Relaxed structures from a DFT study of CH3NH adsorbed on Ru/Si-terminated CsCl-type RuSi(110)

They can include metastable forms and reference structures, such as a clean host or a free molecule. Learned potentials proposed many of the starting structures, and made any amorphous part.

A slab (CH4NRu32Si32), relaxed in rev-vdW-DF2 with the first 32 atoms held:
70
Lattice="10.1525 0 0 -3.3842 9.5719 0 0 0 22.5" pbc="T T F"
Ru 0.846 1.196 6
Si 3.384 1.196 6
Ru 5.922 1.196 6
Si 8.46 1.196 6
Si 0 3.59 6
Ru 2.538 3.59 6
Si 5.076 3.59 6
Ru 7.614 3.59 6
Ru -0.846 5.982 6
Si 1.692 5.982 6
Ru 4.23 5.982 6
Si 6.768 5.982 6
Si -1.692 8.375 6
Ru 0.846 8.375 6
Si 3.384 8.375 6
Ru 5.922 8.375 6
Si 0 0 8.072
Ru 2.538 0 8.072
Si 5.076 0 8.072
Ru 7.614 0 8.072
Ru -0.846 2.393 8.072
Si 1.692 2.393 8.072
Ru 4.23 2.393 8.072
Si 6.768 2.393 8.072
Si -1.692 4.786 8.072
Ru 0.846 4.786 8.072
Si 3.384 4.786 8.072
Ru 5.922 4.786 8.072
Ru -2.538 7.179 8.072
Si 0 7.179 8.072
Ru 2.538 7.179 8.072
Si 5.076 7.179 8.072
Ru 0.866 1.204 10.056
Ru 5.942 1.169 10.11
Ru 2.542 3.599 10.086
Ru 7.61 3.581 10.084
Ru -0.851 5.985 10.085
Ru 4.23 5.978 10.094
Ru 0.844 8.373 10.104
Ru 5.897 8.383 10.091
Si 3.378 1.191 10.18
Si 8.477 1.187 10.194
Si 0.012 3.599 10.162
Si 5.07 3.584 10.18
Si 1.695 5.987 10.179
Si 6.771 5.977 10.173
Si -1.704 8.389 10.194
Si 3.381 8.386 10.213
Ru -0.799 2.415 12.09
Ru 4.208 2.382 12.119
Ru 0.845 4.807 12.118
Ru 5.934 4.764 12.126
Ru 2.549 7.166 12.136
Ru 7.58 7.191 12.12
Ru 2.522 0.004 12.15
Ru 7.632 0.075 12.203
Si 6.749 2.403 12.218
Si 5.063 7.138 12.165
Si 1.681 2.389 12.276
Si -1.693 4.799 12.281
Si 3.368 4.753 12.274
Si -0.022 7.179 12.264
Si 1.698 9.566 12.28
Si -3.361 9.559 12.583
N 5.621 9.471 14.007
H 5.557 8.537 14.425
H 9.082 1.924 14.61
C 8.924 0.929 15.059
H 7.93 0.921 15.53
H 9.7 0.766 15.825

A slab (CH4NRu32Si32), relaxed in rev-vdW-DF2 with the first 32 atoms held:
70
Lattice="10.1525 0 0 -3.3842 9.5719 0 0 0 22.5" pbc="T T F"
Ru 0.846 1.196 6
Si 3.384 1.196 6
Ru 5.922 1.196 6
Si 8.46 1.196 6
Si 0 3.59 6
Ru 2.538 3.59 6
Si 5.076 3.59 6
Ru 7.614 3.59 6
Ru -0.846 5.982 6
Si 1.692 5.982 6
Ru 4.23 5.982 6
Si 6.768 5.982 6
Si -1.692 8.375 6
Ru 0.846 8.375 6
Si 3.384 8.375 6
Ru 5.922 8.375 6
Si 0 0 8.072
Ru 2.538 0 8.072
Si 5.076 0 8.072
Ru 7.614 0 8.072
Ru -0.846 2.393 8.072
Si 1.692 2.393 8.072
Ru 4.23 2.393 8.072
Si 6.768 2.393 8.072
Si -1.692 4.786 8.072
Ru 0.846 4.786 8.072
Si 3.384 4.786 8.072
Ru 5.922 4.786 8.072
Ru -2.538 7.179 8.072
Si 0 7.179 8.072
Ru 2.538 7.179 8.072
Si 5.076 7.179 8.072
Ru 0.873 1.193 10.082
Ru 5.926 1.198 10.105
Ru 2.54 3.595 10.093
Ru 7.619 3.586 10.085
Ru -0.839 5.989 10.083
Ru 4.227 5.972 10.087
Ru 0.822 8.405 10.114
Ru 5.899 8.368 10.052
Si 3.388 1.19 10.212
Si 8.475 1.18 10.196
Si -0.003 3.595 10.174
Si 5.073 3.587 10.18
Si 1.699 5.987 10.179
Si 6.757 5.973 10.16
Si -1.712 8.389 10.196
Si 3.39 8.382 10.183
Ru -0.812 2.373 12.122
Ru 4.22 2.409 12.135
Ru 0.842 4.804 12.125
Ru 5.929 4.769 12.12
Ru 2.558 7.187 12.118
Ru 7.568 7.163 12.084
Ru 7.632 0.001 12.155
Si 1.698 2.414 12.162
Si 0.014 7.162 12.228
Ru -0.866 9.504 12.206
Si 5.072 0.004 12.279
Si 6.787 2.394 12.262
Si -1.684 4.785 12.28
Si 3.404 4.816 12.28
Si 5.093 7.19 12.273
Si 10.132 0.036 12.641
N -2.209 9.554 14.044
H -2.131 8.605 14.424
H 1.101 1.97 14.758
C 1.313 0.961 15.138
H 2.337 0.945 15.54
H 0.595 0.74 15.943

A slab (CH4NRu32Si32), relaxed in rev-vdW-DF2 with the first 32 atoms held:
70
Lattice="10.1525 0 0 -3.3842 9.5719 0 0 0 22.5" pbc="T T F"
Ru 0.846 1.196 6
Si 3.384 1.196 6
Ru 5.922 1.196 6
Si 8.46 1.196 6
Si 0 3.59 6
Ru 2.538 3.59 6
Si 5.076 3.59 6
Ru 7.614 3.59 6
Ru -0.846 5.982 6
Si 1.692 5.982 6
Ru 4.23 5.982 6
Si 6.768 5.982 6
Si -1.692 8.375 6
Ru 0.846 8.375 6
Si 3.384 8.375 6
Ru 5.922 8.375 6
Si 0 0 8.072
Ru 2.538 0 8.072
Si 5.076 0 8.072
Ru 7.614 0 8.072
Ru -0.846 2.393 8.072
Si 1.692 2.393 8.072
Ru 4.23 2.393 8.072
Si 6.768 2.393 8.072
Si -1.692 4.786 8.072
Ru 0.846 4.786 8.072
Si 3.384 4.786 8.072
Ru 5.922 4.786 8.072
Ru -2.538 7.179 8.072
Si 0 7.179 8.072
Ru 2.538 7.179 8.072
Si 5.076 7.179 8.072
Ru 0.822 1.189 10.052
Ru 5.899 1.226 10.114
Ru 2.565 3.586 10.082
Ru 7.618 3.591 10.105
Ru -0.841 5.979 10.085
Ru 4.232 5.988 10.093
Ru 0.853 8.382 10.083
Ru 5.919 8.364 10.087
Si 3.365 1.21 10.196
Si 8.466 1.203 10.183
Si 0.015 3.573 10.196
Si 5.08 3.583 10.212
Si 1.689 5.988 10.174
Si 6.765 5.98 10.18
Si -1.704 8.366 10.16
Si 3.391 8.38 10.179
Ru 7.634 0.008 12.118
Ru 0.881 4.766 12.122
Ru 5.912 4.802 12.135
Ru -2.532 7.162 12.12
Ru 2.534 7.197 12.125
Ru -0.893 9.557 12.084
Ru 4.21 2.325 12.206
Ru -0.828 2.394 12.155
Si 3.39 4.807 12.162
Si 1.707 9.555 12.228
Si 0.017 0.011 12.273
Si 6.764 2.398 12.279
Si -1.674 4.787 12.262
Si 0.008 7.178 12.28
Si 5.096 7.209 12.28
Si 1.672 2.43 12.643
N 2.868 2.375 14.045
H 2.947 1.426 14.425
H 2.792 4.363 14.76
C 3.009 3.354 15.139
H 4.034 3.34 15.537
H 2.294 3.131 15.947

A slab (CH4NRu32Si32), relaxed in rev-vdW-DF2 with the first 32 atoms held:
70
Lattice="10.1525 0 0 -3.3842 9.5719 0 0 0 22.5" pbc="T T F"
Ru 0.846 1.196 6
Si 3.384 1.196 6
Ru 5.922 1.196 6
Si 8.46 1.196 6
Si 0 3.59 6
Ru 2.538 3.59 6
Si 5.076 3.59 6
Ru 7.614 3.59 6
Ru -0.846 5.982 6
Si 1.692 5.982 6
Ru 4.23 5.982 6
Si 6.768 5.982 6
Si -1.692 8.375 6
Ru 0.846 8.375 6
Si 3.384 8.375 6
Ru 5.922 8.375 6
Si 0 0 8.072
Ru 2.538 0 8.072
Si 5.076 0 8.072
Ru 7.614 0 8.072
Ru -0.846 2.393 8.072
Si 1.692 2.393 8.072
Ru 4.23 2.393 8.072
Si 6.768 2.393 8.072
Si -1.692 4.786 8.072
Ru 0.846 4.786 8.072
Si 3.384 4.786 8.072
Ru 5.922 4.786 8.072
Ru -2.538 7.179 8.072
Si 0 7.179 8.072
Ru 2.538 7.179 8.072
Si 5.076 7.179 8.072
Ru 0.841 1.199 10.085
Ru 5.922 1.192 10.094
Ru 2.536 3.587 10.104
Ru 7.589 3.597 10.091
Ru -0.826 5.99 10.056
Ru 4.249 5.955 10.11
Ru 0.85 8.385 10.086
Ru 5.918 8.367 10.085
Si 3.388 1.201 10.179
Si 8.463 1.191 10.173
Si -0.012 3.603 10.195
Si 5.073 3.599 10.213
Si 1.686 5.977 10.18
Si 6.785 5.973 10.194
Si -1.68 8.385 10.162
Si 3.378 8.37 10.181
Ru 2.537 0.021 12.119
Ru 4.241 2.38 12.136
Ru 9.272 2.404 12.12
Ru -2.491 7.2 12.091
Ru 2.516 7.167 12.119
Ru 4.242 9.55 12.126
Si 6.755 2.353 12.165
Ru 0.829 4.79 12.151
Ru 5.94 4.86 12.204
Si 5.057 7.189 12.218
Si -0.001 0.013 12.281
Si 1.67 2.393 12.264
Si 3.39 4.779 12.281
Si -0.011 7.175 12.276
Si 1.677 9.539 12.274
Si -1.669 4.773 12.584
N 7.313 4.682 14.008
H 7.249 3.747 14.425
H 7.4 6.705 14.619
C 7.23 5.71 15.063
H 6.233 5.708 15.526
H 7.999 5.538 15.834
